Relaxed point defects in ZnCd4S5 (I-4)

Each is one defect in a periodic cell, named by the atoms that it adds and removes. Nearby atoms may have rearranged, and its site needn't be the most stable one. Unless it was free, the lattice is the bulk crystal's, which may come from another functional.

One S vacancy (Cd20S24Zn5, charge +2), relaxed in r2SCAN:
49
Lattice="0 9.1242 -5.7844 9.1242 0 -5.7844 -4.5621 -4.5621 -8.6766" pbc="T T T"
Cd 1.795 3.636 -17.369
S 0.841 1.725 -16.018
S 4.549 -0.029 -15.923
S 2.825 5.352 -15.795
Cd 2.712 0.978 -14.491
Cd -0.919 2.623 -14.445
Zn 4.583 4.585 -14.442
S 3.733 2.847 -13.147
S 5.414 6.288 -13.118
S 1.721 -0.823 -12.989
S -0.007 4.526 -13.023
S -1.747 0.815 -12.903
Zn 0.023 0.025 -11.623
Cd -3.651 1.85 -11.617
Cd 5.47 1.906 -11.588
Cd 1.907 3.608 -11.576
Cd 7.224 5.418 -11.562
Cd 3.633 7.243 -11.576
Cd 3.19 -1.663 -11.211
Cd -1.434 5.298 -11.175
S -0.753 -1.757 -10.282
S 0.832 1.726 -10.235
S 8.232 7.37 -10.215
S 4.568 0.048 -10.117
S -2.856 3.665 -10.006
S 6.285 3.693 -9.994
S 2.852 5.388 -10.035
Cd -2.435 -0.474 -9.017
Cd 6.385 -0.942 -8.681
Cd 2.689 0.992 -8.651
Cd 8.215 2.666 -8.725
Zn 4.568 4.563 -8.677
Cd 1.027 6.456 -8.667
Cd 0.931 -2.717 -8.621
Cd -0.88 2.717 -8.627
S 3.729 2.86 -7.327
S 1.753 -0.842 -7.153
S 0.008 4.62 -7.241
S -1.712 0.857 -7.083
S 7.373 0.856 -7.14
S 1.779 8.326 -7.097
Zn -0.229 8.664 -6.144
Zn 0.06 -0.012 -5.816
Cd 5.439 1.832 -5.782
Cd 1.858 3.635 -5.814
S 0.84 1.73 -4.483
S -0.804 -1.666 -4.394
S 4.525 -0.006 -4.344
Cd 2.665 0.959 -2.941

One S vacancy (Cd20S24Zn5, charge -2), relaxed in r2SCAN:
49
Lattice="0 9.1242 -5.7844 9.1242 0 -5.7844 -4.5621 -4.5621 -8.6766" pbc="T T T"
Cd 1.848 3.581 -17.348
S 0.828 1.668 -15.966
S 4.563 0.009 -15.876
S 2.831 5.248 -15.727
Cd 2.731 0.974 -14.358
Cd -0.941 2.692 -14.442
Zn 4.539 -4.415 -14.349
Zn 4.59 4.508 -14.346
S 5.445 6.478 -13.337
S 1.662 -0.883 -12.97
S -1.781 0.77 -12.976
S -0.024 4.551 -12.963
S 5.254 -2.69 -12.913
S 3.913 2.729 -12.914
Cd 7.211 5.617 -11.715
Zn -0.018 -0.004 -11.613
Cd -3.642 1.846 -11.579
Cd 1.927 3.607 -11.574
Cd 3.688 7.236 -11.645
Cd -1.924 5.533 -11.535
Cd 3.447 -1.547 -11.095
Cd 5.662 1.503 -11.053
S 0.852 1.702 -10.271
S -0.855 -1.73 -10.203
S 8.293 7.424 -10.24
S 6.322 3.868 -10.078
S -2.835 3.691 -10.006
S 2.847 5.439 -10.02
Cd 2.932 0.398 -9.217
Cd 6.219 -0.415 -9.139
Cd 0.957 -2.716 -8.651
Cd -0.883 2.674 -8.703
Cd 8.155 2.739 -8.694
Zn 4.556 4.49 -8.681
Cd 0.925 6.488 -8.674
Cd -2.713 -0.951 -8.6
S 3.664 2.61 -7.581
S 0.015 4.579 -7.259
S 1.763 -0.832 -7.14
S -1.699 0.86 -7.137
S 7.424 0.867 -7.122
S 1.703 8.347 -7.062
Cd 5.442 1.868 -5.891
Cd 1.927 3.517 -5.938
Zn 0.023 -0.026 -5.819
S 0.839 1.737 -4.456
S -0.843 -1.705 -4.43
S 4.564 -0.009 -4.35
Cd 2.695 0.933 -2.9

One S vacancy (Cd20S24Zn5, charge -1, atomic moments summing to 0.5 μB), relaxed in r2SCAN:
49
Lattice="0 9.1242 -5.7844 9.1242 0 -5.7844 -4.5621 -4.5621 -8.6766" pbc="T T T"
Cd 1.862 3.625 -17.337
S 0.839 1.694 -15.979
S 4.556 0.005 -15.893
S 2.856 5.333 -15.735
Zn 4.506 -4.469 -14.405
Cd 2.722 0.963 -14.387
Cd -0.947 2.693 -14.45
Zn 4.602 4.52 -14.367
S 5.44 6.456 -13.296
S 5.257 -2.728 -12.963
S -1.745 0.777 -12.957
S -0.021 4.548 -12.961
S 1.728 -0.87 -12.902
S 3.868 2.748 -12.944
Cd 7.219 5.566 -11.686
Zn -0.001 -0.005 -11.582
Cd -3.635 1.849 -11.589
Cd 3.671 7.25 -11.621
Cd 1.903 3.612 -11.548
Cd -1.926 5.518 -11.546
Cd 3.576 -1.581 -11.179
Cd 5.525 1.53 -11.166
S -0.852 -1.731 -10.196
S 0.921 1.664 -10.216
S 8.275 7.408 -10.239
S 6.288 3.785 -10.083
S -2.818 3.679 -10.001
S 2.824 5.449 -10.009
Cd 6.129 -0.542 -9.085
Cd 3.052 0.533 -9.125
Cd -0.874 2.648 -8.681
Cd 8.174 2.729 -8.706
Zn 4.558 4.52 -8.682
Cd 0.875 6.498 -8.686
Cd 0.94 -2.716 -8.639
Cd -2.723 -0.954 -8.624
S 3.708 2.653 -7.522
S 0.014 4.572 -7.261
S 1.792 -0.804 -7.189
S 7.374 0.84 -7.185
S -1.75 0.846 -7.104
S 1.693 8.336 -7.079
Cd 1.923 3.542 -5.913
Zn 0.034 -0.01 -5.847
Cd 5.485 1.878 -5.834
S -0.902 -1.666 -4.453
S 0.846 1.73 -4.468
S 4.567 0.003 -4.341
Cd 2.692 0.937 -2.896

One interstitial S atom (Cd20S26Zn5, charge -2), relaxed in r2SCAN:
51
Lattice="0 9.1242 -5.7844 9.1242 0 -5.7844 -4.5621 -4.5621 -8.6766" pbc="T T T"
Cd 1.869 3.643 -17.366
S 0.844 1.724 -16.049
S 2.83 5.388 -15.775
S 4.545 -0.015 -15.552
Zn 4.541 -4.424 -14.515
Cd -0.874 2.709 -14.456
Cd 2.602 0.933 -14.377
Zn 4.552 4.542 -14.445
S 5.492 -2.833 -13.101
S 3.657 2.865 -13.099
S 5.452 6.273 -13.149
S 0.031 4.592 -13.001
S 1.775 -0.937 -12.865
S -1.47 0.912 -12.872
Cd 3.694 -1.951 -11.576
Zn 0.103 -0.022 -11.552
Cd -3.701 1.774 -11.604
Cd 5.437 1.806 -11.606
Cd 7.315 5.464 -11.598
Cd 3.704 7.268 -11.606
Cd 1.867 3.684 -11.505
Cd -1.879 5.363 -11.536
S 8.198 7.672 -10.314
S -0.835 -1.718 -10.212
S 0.946 1.696 -10.219
S 4.546 -0.061 -10.122
S -2.936 3.624 -10.057
S 5.969 3.642 -10.031
S 2.803 5.514 -10.035
Cd -0.942 2.648 -8.812
Cd 0.894 6.572 -8.751
Cd 0.928 -2.692 -8.698
Cd 6.454 -0.917 -8.691
Cd 8.174 2.798 -8.715
Zn 4.43 4.554 -8.656
Cd -2.618 -0.888 -8.575
Cd 2.761 0.96 -8.633
S -0.006 4.58 -7.614
S 1.781 -0.878 -7.176
S 7.382 0.926 -7.222
S 3.644 2.869 -7.234
S -1.658 0.907 -7.094
S 1.74 8.292 -7.076
Zn 0.049 -0.079 -5.821
Cd 5.494 1.87 -5.809
Cd 1.745 3.645 -5.752
S -0.924 -1.758 -4.535
S 4.576 0.011 -4.357
S 0.911 1.454 -4.422
S -0.044 4.567 -4.357
Cd 2.733 0.895 -2.859

S in place of one Cd atom (Cd19S26Zn5, charge +4), loosely relaxed in r2SCAN:
50
Lattice="0 9.1242 -5.7844 9.1242 0 -5.7844 -4.5621 -4.5621 -8.6766" pbc="T T T"
Cd 1.836 3.656 -17.329
S 0.976 1.663 -16.024
S 2.833 5.475 -15.866
S 4.887 -0.148 -15.643
Cd -0.849 2.589 -14.531
Zn 4.547 4.684 -14.47
Cd 2.717 0.965 -14.355
S 3.757 2.905 -13.168
S 5.395 6.323 -13.072
S -1.76 0.774 -12.959
S -0.01 4.475 -13.044
S 1.717 -0.859 -12.915
Zn 0.137 0.346 -11.814
Cd -3.494 1.967 -11.637
Cd 1.924 3.697 -11.562
Cd -1.72 5.543 -11.58
Cd 7.244 5.471 -11.574
Cd 5.379 1.974 -11.523
Cd 3.675 7.318 -11.496
Cd 3.557 -1.681 -11.44
S 0.881 1.757 -10.229
S 4.648 0.073 -10.092
S -2.904 3.847 -10.108
S 8.269 7.348 -10.149
S 6.374 3.71 -9.976
S 2.886 5.424 -10.006
S -1.28 -1.643 -9.859
Cd -0.976 2.779 -8.886
S -2.713 -0.932 -8.657
Cd 2.742 0.964 -8.674
Cd 8.14 2.495 -8.698
Zn 4.599 4.551 -8.688
Cd 0.932 6.285 -8.666
Cd 6.427 -0.937 -8.613
Cd 1.061 -2.79 -8.511
S -3.546 -2.408 -7.519
S -1.916 0.572 -7.446
S 3.748 2.851 -7.354
S 1.77 -0.827 -7.154
S -0.087 4.447 -7.247
S 1.729 8.169 -7.093
S 7.37 0.837 -7.019
Zn -0.137 8.773 -5.981
Cd 1.856 3.591 -5.892
Cd 5.39 1.852 -5.755
Zn 0.146 -0.168 -5.714
S 0.761 1.726 -4.534
S -0.834 -1.723 -4.383
S 4.506 0.082 -4.211
Cd 2.463 0.759 -2.957

S in place of one Zn atom (Cd20S26Zn4, charge +4), loosely relaxed in r2SCAN:
50
Lattice="0 9.1242 -5.7844 9.1242 0 -5.7844 -4.5621 -4.5621 -8.6766" pbc="T T T"
Cd 1.686 3.78 -17.204
S 0.832 1.741 -16.038
S 4.507 0.056 -15.937
S 2.881 5.415 -15.791
Cd 2.691 1.026 -14.447
Zn 4.557 4.562 -14.412
Cd -0.786 2.596 -14.321
S 5.296 -3.036 -13.333
S 3.719 2.87 -13.087
S 0.017 4.57 -13.053
S 5.364 6.3 -13.075
S 1.761 -0.79 -12.932
S -1.736 0.766 -12.927
Cd 7.151 5.27 -11.705
Zn 0.037 0.018 -11.563
Cd 5.473 1.878 -11.574
Cd 3.549 7.232 -11.563
Cd -3.44 1.851 -11.475
Cd 1.878 3.651 -11.537
Cd -1.718 5.355 -11.48
Cd 3.476 -1.757 -11.42
S 8.387 7.641 -10.422
S -0.793 -1.74 -10.244
S 0.845 1.736 -10.232
S 4.625 0.017 -10.09
S -2.837 3.733 -9.97
S 6.276 3.709 -9.969
S 2.819 5.425 -9.964
Cd -2.622 -0.747 -8.876
Cd 8.296 2.808 -8.79
Cd 0.8 6.276 -8.769
S -4.559 -4.556 -8.681
Cd 0.966 -2.668 -8.658
Cd 6.403 -1.093 -8.736
Cd 2.695 0.932 -8.693
Zn 4.538 4.559 -8.66
Cd -0.898 2.645 -8.646
S 3.796 2.79 -7.347
S 0.02 4.529 -7.185
S 1.732 -0.822 -7.144
S -1.777 0.801 -7.121
S 7.584 0.754 -6.998
S 1.51 8.381 -6.986
Zn -0.012 -0.037 -5.863
Cd 1.916 3.545 -5.83
Cd 5.402 1.916 -5.645
S -0.861 -1.73 -4.486
S 0.807 1.676 -4.489
S 4.518 -0.028 -4.342
Cd 2.703 1.089 -2.999

S in place of one Zn atom (Cd20S26Zn4, charge +3, atomic moments summing to 0.7 μB), loosely relaxed in r2SCAN:
50
Lattice="0 9.1242 -5.7844 9.1242 0 -5.7844 -4.5621 -4.5621 -8.6766" pbc="T T T"
Cd 1.719 3.745 -17.252
S 0.872 1.723 -16.037
S 4.537 0.011 -15.935
S 2.88 5.395 -15.81
Cd 2.726 0.974 -14.441
S -4.416 4.495 -14.386
Zn 4.572 4.563 -14.427
Cd -0.732 2.581 -14.299
S 3.716 2.868 -13.106
S 5.353 6.34 -13.136
S 1.727 -0.828 -12.954
S 0.064 4.562 -13.013
S -1.701 0.758 -12.898
Cd 7.165 5.407 -11.72
Cd 3.512 -1.869 -11.561
Cd 5.481 1.902 -11.581
Cd 3.579 7.255 -11.574
Zn 0.051 -0.014 -11.545
Cd -3.438 1.836 -11.457
Cd 1.91 3.647 -11.511
Cd -1.698 5.371 -11.453
S 8.508 7.551 -10.305
S -0.789 -1.758 -10.217
S 4.529 -0.008 -10.223
S 0.835 1.734 -10.234
S 6.25 3.795 -10.043
S 2.807 5.463 -9.968
S -2.804 3.716 -9.942
Cd 6.344 -0.949 -8.77
Cd -2.64 -0.822 -8.815
Cd 8.17 2.769 -8.762
Cd 0.987 -2.688 -8.654
Cd 2.69 0.911 -8.72
Zn 4.525 4.577 -8.679
Cd 0.818 6.335 -8.715
Cd -0.89 2.634 -8.621
S -3.67 -3.065 -7.413
S 3.684 2.838 -7.388
S 7.105 0.979 -7.318
S 0.008 4.545 -7.18
S 1.729 -0.82 -7.14
S -1.769 0.79 -7.106
S 1.7 8.292 -6.898
Zn 0.002 -0.024 -5.823
Cd 1.872 3.569 -5.774
Cd 5.352 1.913 -5.744
S -0.862 -1.713 -4.447
S 0.796 1.693 -4.442
S 4.507 -0.01 -4.325
Cd 2.681 1.049 -2.946

Cd in place of one S atom (Cd21S24Zn5, charge +4), relaxed in r2SCAN:
50
Lattice="0 9.1242 -5.7844 9.1242 0 -5.7844 -4.5621 -4.5621 -8.6766" pbc="T T T"
Cd 1.83 3.651 -17.347
S 0.821 1.732 -16.043
S 4.611 -0.065 -15.905
S 2.846 5.329 -15.759
Cd 2.682 1.231 -14.522
Cd 3.594 -1.789 -14.442
Cd -0.895 2.624 -14.424
Zn 4.61 4.609 -14.408
S 3.769 2.894 -13.092
S 5.431 6.299 -13.074
S 1.79 -0.839 -13.003
S -0.007 4.503 -12.991
S -1.706 0.776 -12.9
Cd -3.5 2.007 -11.689
Cd 5.495 1.884 -11.597
Cd 7.236 5.387 -11.561
Cd 3.619 7.213 -11.561
Zn -0.037 0.063 -11.505
Cd 1.908 3.624 -11.548
Cd -1.397 5.293 -11.135
Cd 3.158 -1.634 -11.039
S -0.676 -1.806 -10.298
S 0.86 1.723 -10.22
S 8.233 7.309 -10.165
S 4.574 0.097 -10.072
S 6.267 3.685 -9.998
S 2.86 5.378 -10.018
S -2.827 3.668 -9.948
Cd -2.273 -0.451 -9.023
Cd 8.227 2.629 -8.946
Cd 6.343 -1.101 -8.809
Zn 4.57 4.562 -8.687
Cd 0.956 -2.761 -8.567
Cd 2.672 0.986 -8.603
Cd -0.841 2.711 -8.594
Cd 1.072 6.442 -8.634
S 3.701 2.89 -7.338
S 0.014 4.625 -7.23
S 1.77 -0.865 -7.147
S 7.388 0.825 -7.104
S -1.68 0.852 -7.054
S 1.788 8.311 -7.051
Zn -0.215 8.543 -6.112
Zn 0.084 -0.055 -5.819
Cd 5.179 1.739 -5.76
Cd 1.834 3.641 -5.815
S 0.917 1.68 -4.508
S -0.753 -1.671 -4.357
S 4.512 -0.077 -4.282
Cd 2.664 0.921 -2.89

Cd in place of one S atom (Cd21S24Zn5, charge -2), relaxed in r2SCAN:
50
Lattice="0 9.1242 -5.7844 9.1242 0 -5.7844 -4.5621 -4.5621 -8.6766" pbc="T T T"
Cd 1.794 3.547 -17.453
S 0.835 1.725 -15.968
S 4.558 0.03 -15.883
S 2.709 5.042 -15.658
Cd -0.929 2.781 -14.475
Cd 2.726 1.025 -14.396
Zn 4.499 4.498 -14.239
S 5.367 6.433 -13.254
S 0.165 4.619 -13.121
S 1.756 -0.746 -12.852
S -1.788 0.944 -12.928
S 3.923 2.706 -12.893
Cd 7.149 5.596 -11.674
Zn -0.023 0.127 -11.601
Cd -3.699 1.92 -11.558
Cd 1.944 3.603 -11.592
Cd -1.664 5.462 -11.65
Cd 3.634 7.313 -11.626
Cd 4.554 -2.696 -11.042
Cd 5.51 1.605 -10.901
Cd 3.375 -0.342 -10.707
S -0.844 -1.635 -10.266
S 0.552 1.955 -10.255
S 8.274 7.429 -10.297
S -2.959 3.839 -10.051
S 2.898 5.423 -10.061
S 6.334 3.88 -9.989
Cd 6.043 -0.754 -9.435
Cd 1.039 -2.511 -8.775
Cd 0.953 6.389 -8.751
Cd 2.605 1.195 -8.728
Cd -2.674 -0.864 -8.627
Cd 8.144 2.702 -8.628
Cd -1.151 2.769 -8.6
Zn 4.576 4.588 -8.648
S -3.526 -3.022 -7.574
S 7.301 0.747 -7.265
S 3.722 2.931 -7.246
S -0.049 4.614 -7.238
S 1.752 8.256 -7.241
S 1.731 -0.712 -7.115
S -1.805 0.903 -7.051
Zn -0.025 0.036 -5.804
Cd 5.629 1.937 -5.776
Cd 1.81 3.707 -5.765
S -0.767 -1.734 -4.487
S 4.552 0.071 -4.377
S 0.812 1.786 -4.435
Cd 2.695 0.999 -2.912
Zn -0.056 -0.037 -0.201

Cd in place of one S atom (Cd21S24Zn5, charge -4), relaxed in r2SCAN:
50
Lattice="0 9.1242 -5.7844 9.1242 0 -5.7844 -4.5621 -4.5621 -8.6766" pbc="T T T"
Cd 1.913 3.754 -17.351
S 0.856 1.784 -16.086
S 2.939 5.569 -15.957
S 4.554 0.019 -15.874
Cd -0.864 2.757 -14.482
Zn 4.476 4.606 -14.485
Cd 2.66 1.004 -14.45
S 3.79 2.849 -13.161
S 0.064 4.718 -13.168
S -1.975 0.948 -13.053
S 5.438 6.2 -13.063
S 1.56 -0.754 -12.994
Zn -0.254 0.093 -11.796
Cd 1.901 3.677 -11.72
Cd -1.769 5.533 -11.568
Cd 3.628 7.234 -11.628
Cd -3.742 1.946 -11.519
Cd 7.189 5.346 -11.492
Cd 4.668 -1.638 -11.061
Cd 5.295 1.244 -11.114
Cd 2.645 0.324 -10.759
S 0.506 1.907 -10.527
S -0.878 -1.633 -10.327
S 8.238 7.373 -10.279
S 2.884 5.352 -10.05
S 6.238 3.549 -9.999
S -2.865 3.782 -10.034
Cd 1.067 -2.49 -8.832
Cd 6.138 -0.809 -8.826
Cd -1.019 2.642 -8.658
Zn 4.609 4.537 -8.671
Cd 0.999 6.355 -8.701
Cd -2.664 -0.904 -8.642
Cd 8.16 2.693 -8.605
Cd 3.765 0.539 -8.301
S -3.582 -2.933 -7.455
S -0.076 4.55 -7.271
S 3.702 2.975 -7.235
S 1.783 8.246 -7.2
S 7.479 0.792 -7.099
S -1.754 0.853 -7.063
S 1.682 -0.801 -7.045
Cd 5.543 1.857 -5.832
Cd 1.75 3.601 -5.834
Zn 0.063 9.063 -5.822
Zn -0.045 -0.056 -5.739
S 4.553 0.006 -4.363
S 0.795 1.735 -4.416
S -0.785 -1.745 -4.327
Cd 2.699 0.958 -2.921

Cd in place of one S atom (Cd21S24Zn5, charge +1, atomic moments summing to 0.4 μB), relaxed in r2SCAN:
50
Lattice="0 9.1242 -5.7844 9.1242 0 -5.7844 -4.5621 -4.5621 -8.6766" pbc="T T T"
Cd 1.827 3.629 -17.354
S 0.851 1.712 -16.007
S 4.67 -0.053 -15.826
S 2.772 5.315 -15.715
Cd 2.758 0.956 -14.503
Cd -0.912 2.665 -14.456
Zn 4.581 4.575 -14.445
Cd 5.301 -2.858 -13.199
S 3.766 2.834 -13.127
S 5.414 6.287 -13.114
S 1.706 -0.795 -12.993
S 0.03 4.531 -13.016
S -1.742 0.844 -12.925
Zn 8.848 8.702 -11.805
Zn 0.024 0.06 -11.629
Cd 5.479 1.829 -11.556
Cd 1.931 3.625 -11.572
Cd 7.207 5.367 -11.569
Cd 3.637 7.254 -11.574
Cd -3.606 1.825 -11.538
Cd 3.327 -1.908 -11.44
Cd -1.593 5.505 -11.417
S -0.707 -1.719 -10.317
S 4.493 -0.053 -10.17
S 0.84 1.751 -10.249
S 8.231 7.265 -10.179
S -2.846 3.779 -10.078
S 6.278 3.655 -9.971
S 2.849 5.412 -10.016
Cd 6.347 -0.935 -8.717
Cd -2.4 -0.832 -8.688
Cd 2.676 0.944 -8.683
Cd 8.244 2.724 -8.66
Cd -0.907 2.778 -8.715
Zn 4.566 4.559 -8.667
Cd 0.993 6.473 -8.665
Cd 0.907 -2.677 -8.619
S 3.713 2.832 -7.35
S 7.346 0.84 -7.156
S 0.012 4.622 -7.248
S 1.736 -0.823 -7.115
S -1.662 0.966 -7.101
S 1.73 8.349 -7.068
Zn 0.043 0.069 -5.791
Cd 5.442 1.86 -5.771
Cd 1.865 3.647 -5.818
S -0.799 -1.62 -4.39
S 0.865 1.769 -4.433
S 4.545 -0.007 -4.333
Cd 2.698 0.972 -2.9

Cd in place of one S atom (Cd21S24Zn5, charge +3, atomic moments summing to 0.5 μB), relaxed in r2SCAN:
50
Lattice="0 9.1242 -5.7844 9.1242 0 -5.7844 -4.5621 -4.5621 -8.6766" pbc="T T T"
Cd 1.817 3.652 -17.357
S 0.799 1.748 -16.039
S 4.542 -0.085 -15.88
S 2.837 5.348 -15.773
Cd 2.649 1.099 -14.512
Cd -0.923 2.637 -14.415
Zn 4.591 4.588 -14.426
Cd 4.07 -2.015 -14.083
S 3.734 2.862 -13.128
S 5.415 6.298 -13.1
S 1.783 -0.849 -13.012
S -0.012 4.536 -13.011
S -1.713 0.78 -12.896
Zn 0.025 0.012 -11.569
Cd -3.564 1.884 -11.618
Cd 5.47 1.898 -11.594
Cd 1.897 3.625 -11.568
Cd 7.232 5.418 -11.574
Cd 3.623 7.237 -11.566
Cd 3.374 -1.722 -11.21
Cd -1.458 5.316 -11.185
S -0.73 -1.782 -10.286
S 0.841 1.72 -10.247
S 8.247 7.325 -10.17
S 4.58 0.084 -10.072
S -2.846 3.665 -9.982
S 6.252 3.711 -10.012
S 2.837 5.395 -10.032
Cd -2.37 -0.548 -8.934
Cd 8.191 2.668 -8.859
Cd 6.379 -1.001 -8.715
Zn 4.545 4.575 -8.687
Cd 0.95 -2.721 -8.61
Cd 2.656 0.968 -8.642
Cd -0.862 2.708 -8.631
Cd 1.029 6.447 -8.647
S 3.689 2.873 -7.359
S 0.004 4.612 -7.239
S 1.749 -0.85 -7.138
S -1.696 0.874 -7.064
S 7.394 0.89 -7.091
S 1.776 8.318 -7.079
Zn -0.195 8.635 -6.072
Zn 0.063 -0.023 -5.806
Cd 5.288 1.82 -5.787
Cd 1.841 3.639 -5.818
S 0.871 1.712 -4.484
S -0.792 -1.664 -4.372
S 4.529 -0.027 -4.326
Cd 2.671 0.934 -2.92

Cd in place of one S atom (Cd21S24Zn5, charge -1, atomic moments summing to 0.5 μB), relaxed in r2SCAN:
50
Lattice="0 9.1242 -5.7844 9.1242 0 -5.7844 -4.5621 -4.5621 -8.6766" pbc="T T T"
Cd 1.804 3.563 -17.431
S 0.837 1.739 -15.958
S 4.535 0.011 -15.889
S 2.7 5.177 -15.724
Cd -0.959 2.757 -14.474
Cd 2.689 0.955 -14.399
Zn 4.469 4.534 -14.328
S 5.356 6.367 -13.181
S 0.125 4.604 -13.116
S 3.815 2.774 -13.007
S -1.748 0.919 -12.898
S 1.873 -0.787 -12.723
Cd -1.714 5.462 -11.674
Zn 0.014 0.09 -11.57
Cd -3.69 1.895 -11.561
Cd 1.9 3.622 -11.575
Cd 7.19 5.561 -11.644
Cd 3.608 7.33 -11.608
Cd 5.456 1.832 -11.157
Cd 4.551 -2.644 -11.077
Cd 3.612 -0.152 -10.747
S 8.267 7.419 -10.282
S -0.873 -1.638 -10.243
S 0.61 1.909 -10.214
S -2.953 3.827 -10.061
S 2.888 5.423 -10.054
S 6.343 3.861 -9.949
Cd 6.061 -0.976 -9.285
Cd 0.936 6.39 -8.753
Cd 0.964 -2.532 -8.735
Cd 2.658 1.247 -8.7
Cd -2.713 -0.865 -8.624
Cd 8.173 2.658 -8.629
Cd -1.139 2.761 -8.61
Zn 4.567 4.612 -8.634
S -3.601 -3.019 -7.594
S 7.234 0.695 -7.329
S 1.752 -0.695 -7.171
S 3.78 2.946 -7.2
S -0.033 4.594 -7.241
S 1.729 8.252 -7.237
S -1.82 0.898 -7.035
Zn 0.006 0.044 -5.824
Cd 1.827 3.706 -5.753
Cd 5.666 1.927 -5.723
S -0.773 -1.726 -4.521
S 4.555 0.07 -4.364
S 0.829 1.771 -4.444
Cd 2.698 0.989 -2.897
Zn -0.102 -0.076 -0.225

Cd in place of one S atom (Cd21S24Zn5, charge -3, atomic moments summing to 0.5 μB), relaxed in r2SCAN:
50
Lattice="0 9.1242 -5.7844 9.1242 0 -5.7844 -4.5621 -4.5621 -8.6766" pbc="T T T"
Cd 1.948 3.808 -17.344
S 0.885 1.801 -16.111
S 4.545 0.001 -15.887
S 2.991 5.632 -15.935
Cd 2.658 0.992 -14.458
Cd -0.862 2.737 -14.508
Zn 4.502 4.613 -14.46
S 3.783 2.841 -13.152
S 0.073 4.702 -13.196
S -1.975 0.938 -13.074
S 5.449 6.218 -13.052
S 1.57 -0.738 -12.958
Zn -0.273 0.096 -11.791
Cd 1.896 3.704 -11.714
Cd -1.747 5.494 -11.58
Cd 3.645 7.224 -11.589
Cd -3.731 1.927 -11.525
Cd 7.18 5.317 -11.485
Cd 5.324 1.218 -11.249
Cd 4.662 -1.558 -11.115
Cd 2.62 0.425 -10.764
S 0.465 1.941 -10.549
S -0.867 -1.643 -10.319
S 8.225 7.351 -10.268
S 6.201 3.478 -10.03
S -2.874 3.772 -10.036
S 2.871 5.355 -10.024
Cd 1.068 -2.49 -8.822
Cd 6.121 -0.775 -8.787
Cd -2.681 -0.938 -8.657
Cd -1.02 2.665 -8.652
Zn 4.615 4.533 -8.675
Cd 0.965 6.372 -8.701
Cd 8.152 2.675 -8.625
Cd 3.713 0.545 -8.287
S -3.591 -2.943 -7.418
S -0.074 4.551 -7.258
S 3.738 2.962 -7.22
S 1.77 8.249 -7.191
S -1.719 0.824 -7.105
S 7.474 0.8 -7.081
S 1.699 -0.827 -7.021
Cd 5.561 1.869 -5.793
Cd 1.758 3.579 -5.843
Zn 0.056 9.051 -5.805
Zn -0.042 -0.075 -5.731
S 0.799 1.72 -4.418
S -0.835 -1.755 -4.332
S 4.566 0.012 -4.345
Cd 2.698 0.952 -2.914

Zn in place of one S atom (Cd20S24Zn6, charge +2), relaxed in r2SCAN:
50
Lattice="0 9.1242 -5.7844 9.1242 0 -5.7844 -4.5621 -4.5621 -8.6766" pbc="T T T"
Cd 1.892 3.625 -17.357
S 0.82 1.734 -16.057
S 4.578 -0.008 -15.937
S 2.851 5.412 -15.772
Cd 2.71 0.976 -14.599
Cd -0.92 2.712 -14.489
Zn 4.607 4.557 -14.479
Zn -4.513 4.552 -14.435
S 5.482 -2.832 -13.132
S 3.694 2.835 -13.144
S -0.017 4.588 -13.051
S 5.389 6.288 -13.102
S 1.757 -0.746 -12.879
S -1.734 0.879 -12.934
Cd 3.625 -2.099 -11.695
Zn -0.116 -0.01 -11.573
Cd -3.651 1.873 -11.593
Cd 1.857 3.756 -11.625
Cd 5.415 1.766 -11.519
Cd 7.259 5.422 -11.54
Cd -1.837 5.462 -11.541
Cd 3.661 7.308 -11.52
Zn 3.038 0.58 -11.169
S 0.891 1.732 -10.282
S 8.272 7.389 -10.255
S -0.845 -1.717 -10.225
S 6.264 3.631 -10.037
S -2.819 3.696 -10.021
S 2.864 5.415 -10.032
Cd 0.917 -2.672 -8.689
Cd -2.689 -0.888 -8.693
Cd 8.23 2.703 -8.722
Zn 4.589 4.564 -8.721
Cd 0.981 6.416 -8.681
Cd -0.97 2.691 -8.617
Cd 2.598 1.039 -8.469
Cd 6.817 -1.114 -8.36
S 3.764 2.879 -7.307
S 0.007 4.563 -7.246
S 1.74 -0.851 -7.113
S -1.761 0.832 -7.075
S 7.441 0.912 -7.082
S 1.723 8.283 -7.135
Zn 0.011 0.023 -5.774
Cd 5.481 1.841 -5.781
Cd 1.857 3.663 -5.768
S -0.824 -1.726 -4.453
S 0.868 1.73 -4.461
S 4.584 0.044 -4.299
Cd 2.681 0.936 -2.877

Zn in place of one S atom (Cd20S24Zn6, charge +4), relaxed in r2SCAN:
50
Lattice="0 9.1242 -5.7844 9.1242 0 -5.7844 -4.5621 -4.5621 -8.6766" pbc="T T T"
Cd 1.834 3.642 -17.326
S 0.817 1.727 -16.016
S 4.556 -0.152 -15.82
S 2.862 5.339 -15.766
Zn 3.303 -1.649 -14.669
Cd 2.688 1.27 -14.487
Cd -0.907 2.629 -14.402
Zn 4.625 4.629 -14.411
S 1.871 -0.891 -13.069
S 3.791 2.924 -13.074
S 5.449 6.323 -13.079
S -0.006 4.516 -12.987
S -1.73 0.766 -12.894
Cd -3.53 1.98 -11.668
Cd 5.516 1.879 -11.598
Cd 7.247 5.39 -11.569
Cd 3.62 7.197 -11.56
Zn -0.037 0.051 -11.535
Cd 1.91 3.636 -11.543
Cd 3.247 -1.67 -11.113
Cd -1.401 5.299 -11.123
S -0.669 -1.803 -10.309
S 0.88 1.701 -10.25
S 8.231 7.313 -10.163
S 4.591 0.087 -10.081
S 6.276 3.692 -9.998
S 2.857 5.38 -10.001
S -2.827 3.652 -9.948
Cd -2.306 -0.533 -8.987
Cd 8.249 2.631 -8.97
Cd 6.369 -1.037 -8.766
Zn 4.575 4.563 -8.681
Cd 0.969 -2.758 -8.582
Cd 2.682 0.965 -8.619
Cd -0.825 2.684 -8.616
Cd 1.066 6.448 -8.618
S 3.71 2.873 -7.345
S 0.012 4.606 -7.243
S 1.778 -0.871 -7.146
S -1.675 0.835 -7.069
S 7.424 0.936 -7.028
S 1.777 8.315 -7.031
Zn -0.199 8.619 -6.054
Zn 0.085 -0.064 -5.823
Cd 1.839 3.634 -5.834
Cd 5.147 1.701 -5.741
S 0.934 1.669 -4.517
S -0.758 -1.659 -4.34
S 4.503 -0.106 -4.256
Cd 2.66 0.914 -2.872
